Relaxed structures from a DFT study of a (100) superlattice of rutile TiO2 and HfO2; 1 and 3 cation planes in turn, stress-free

They can include metastable forms, forms that only their symmetry keeps from distorting, and reference structures, such as a clean host or a free molecule. Many lattices were held, and may come from another functional. Learned potentials proposed many of the starting structures, and made any amorphous part.

A crystal, started in the rutile structure (Hf3TiO8), loosely relaxed in PBEsol with the lattice free:
{"group": "P2_1/m", "cell": {"a": 4.767, "b": 6.344, "c": 9.529, "beta": 90.71}, "sites": [["Hf", "2e", 0.4968, 0.25, 0.0012], ["Hf", "4f", 0.0057, 0.0001, 0.2575], ["O", "2e", 0.1872, 0.25, 0.8457], ["O", "2e", 0.1945, 0.75, 0.8409], ["O", "2e", 0.2056, 0.75, 0.359], ["O", "2e", 0.2131, 0.25, 0.3535], ["O", "4f", 0.3046, 0.5024, 0.0997], ["O", "4f", 0.3111, 0.012, 0.5929], ["Ti", "2e", 0.4729, 0.25, 0.514]]}

A crystal, started in the rutile structure (Hf3TiO8), relaxed in PBEsol with the lattice free:
{"group": "P2", "cell": {"a": 4.764, "b": 3.179, "c": 9.531, "beta": 90.85}, "sites": [["Hf", "1d", 0.5, 0.9946, 0.5], ["Hf", "2e", 0.0069, 0.4969, 0.7571], ["O", "2e", 0.1899, 0.9952, 0.3435], ["O", "2e", 0.2104, 0.9949, 0.8562], ["O", "2e", 0.3053, 0.4943, 0.5996], ["O", "2e", 0.3091, 0.4908, 0.0933], ["Ti", "1c", 0.5, 0.0792, 0]]}

A crystal, started in the rutile structure (Hf3TiO8), relaxed in r2SCAN+rVV10 with the lattice free:
{"group": "P2", "cell": {"a": 4.757, "b": 3.182, "c": 9.518, "beta": 90.78}, "sites": [["Hf", "1d", 0.5, 0.995, 0.5], ["Hf", "2e", 0.0062, 0.4971, 0.7572], ["O", "2e", 0.1904, 0.9956, 0.3435], ["O", "2e", 0.2099, 0.9955, 0.8562], ["O", "2e", 0.3049, 0.4948, 0.5996], ["O", "2e", 0.3097, 0.4916, 0.0931], ["Ti", "1c", 0.5, 0.074, 0]]}

A crystal, started in the rutile structure (Hf3TiO8), relaxed in LDA with the lattice free:
{"group": "P2", "cell": {"a": 4.727, "b": 3.156, "c": 9.459, "beta": 90.76}, "sites": [["Hf", "1d", 0.5, 0.9947, 0.5], ["Hf", "2e", 0.0059, 0.4968, 0.7576], ["O", "2e", 0.1909, 0.9954, 0.3432], ["O", "2e", 0.2103, 0.9948, 0.8567], ["O", "2e", 0.3043, 0.4945, 0.5997], ["O", "2e", 0.3104, 0.4936, 0.0929], ["Ti", "1c", 0.5, 0.0731, 0]]}
